Relaxed structures: P63mc BeO(10-10) on P21/c La2Si2O7(001)

4 cells of BeO(10-10) on 1 of La2Si2O7(001), with [1-210] along [100]; the film is strained by +0.9% and +0.1% in the plane and −0.3% along its normal. The learned potential PET-MAD placed the film on the substrate, for up to three pairs of terminations. DFT then relaxed up to 6 Å on each side of the interface, with the rest of the substrate held and the rest of the film rigid, and the same atoms of each slab alone.

The slab of P21/c La2Si2O7(001) alone (12 La, 42 O and 12 Si atoms), relaxed in r2SCAN+rVV10:
66
Lattice="5.4243 0 0 0 8.7458 0 0 0 33.6" pbc="T T F"
O 3.498 3.251 6.784
La 1.684 2.153 7.322
O 0.544 3.92 7.407
Si 4.408 4.219 7.727
O 4.05 5.777 7.762
O 1.246 6.981 8.932
O 0.098 1.232 8.995
La 4.316 7.543 9.019
O 2.94 1.236 9.229
O 4.152 3.617 9.271
Si 4.285 2.062 9.696
Si 1.471 6.635 10.475
O 1.414 5.079 10.946
O 2.853 7.35 10.979
La 1.464 0.928 11.244
O 0.222 7.448 11.2
O 4.529 1.913 11.282
O 1.965 2.873 12.373
Si 1.575 4.435 12.437
La 4.201 7.076 13.124
O 0.219 4.668 13.317
O 2.808 5.109 13.251
O 2.728 0.295 13.414
O 0.138 0.736 13.48
La 4.169 2.703 13.607
Si 1.371 0.062 14.295
O 0.981 7.246 14.358
O 3.78 6.428 15.423
La 1.494 5.317 15.478
O 2.77 3.097 15.614
O 1.542 0.685 15.788
O 0.181 3.019 15.87
Si 1.545 2.225 16.294
Si 4.066 6.52 17.006
O 0.006 5.727 17.43
O 4.07 8.061 17.512
O 2.841 5.648 17.686
La 4.117 3.428 17.821
O 1.832 2.318 17.877
O 4.63 1.5 18.942
Si 4.24 8.684 19.005
La 1.442 6.043 19.692
O 0.049 8.01 19.82
O 2.884 8.451 19.886
O 2.803 3.637 20.049
O 5.393 4.078 19.983
La 1.41 1.67 20.176
Si 4.039 4.294 20.879
O 3.654 5.86 20.967
O 1.013 6.669 22.042
La 4.153 7.821 22.039
O 5.374 1.282 22.093
O 2.741 1.42 22.329
O 4.215 3.663 22.38
Si 4.139 2.101 22.838
Si 1.296 6.665 23.624
O 2.579 7.631 24.01
La 1.286 1.168 24.295
O 1.717 5.221 24.262
O 0.006 7.408 24.305
O 4.379 1.735 24.374
O 1.603 2.913 25.574
Si 1.187 4.452 25.689
O 5.021 4.691 25.761
La 3.717 6.357 25.835
O 1.975 5.346 26.792

The slab of P21/c La2Si2O7(001) alone (12 La, 42 O and 12 Si atoms), relaxed in r2SCAN+rVV10:
66
Lattice="5.4243 0 0 0 8.7458 0 0 0 33.6" pbc="T T F"
O 5.419 4.089 6.645
O 2.74 3.845 6.814
La 1.495 5.597 6.894
Si 4.106 4.247 7.543
O 3.914 5.895 7.779
O 1.218 6.728 8.942
O 4.29 3.49 8.976
O 0.071 1.001 9.231
La 4.183 7.782 9.177
O 3.008 1.152 9.565
Si 4.346 2.062 9.749
Si 1.401 6.577 10.548
O 1.389 5.036 11.02
O 2.753 7.328 11.038
O 0.139 7.409 11.183
La 1.412 0.993 11.291
O 4.686 2.287 11.325
O 1.965 2.873 12.462
Si 1.575 4.435 12.526
La 4.201 7.076 13.213
O 2.808 5.109 13.34
O 0.219 4.668 13.406
O 2.728 0.295 13.503
O 0.138 0.736 13.569
La 4.169 2.703 13.696
Si 1.371 0.062 14.383
O 0.981 7.246 14.447
O 3.78 6.428 15.511
La 1.494 5.317 15.567
O 2.77 3.097 15.703
O 1.542 0.685 15.877
O 0.181 3.019 15.959
Si 1.545 2.225 16.383
Si 4.066 6.52 17.094
O 0.006 5.727 17.518
O 4.07 8.061 17.601
O 2.841 5.648 17.775
La 4.117 3.428 17.91
O 1.832 2.318 17.966
O 4.63 1.5 19.03
Si 4.24 8.684 19.094
La 1.442 6.043 19.781
O 0.049 8.01 19.908
O 2.884 8.451 19.974
O 2.803 3.637 20.137
O 5.393 4.078 20.071
La 1.41 1.67 20.265
Si 4.035 4.329 20.941
O 3.621 5.88 20.979
O 0.885 6.44 22.154
La 4.188 7.764 22.163
O 0.045 1.352 22.304
O 2.854 1.417 22.444
O 4.205 3.732 22.46
Si 4.204 2.186 22.925
Si 1.229 6.68 23.723
O 2.583 7.57 23.903
O 0.102 7.765 24.235
La 1.433 0.964 24.297
O 4.37 2.033 24.536
O 1.223 5.264 24.528
O 1.651 2.88 25.735
Si 1.554 4.538 25.953
La 4.247 3.241 26.544
O 2.99 4.977 26.511
O 0.345 4.719 26.995
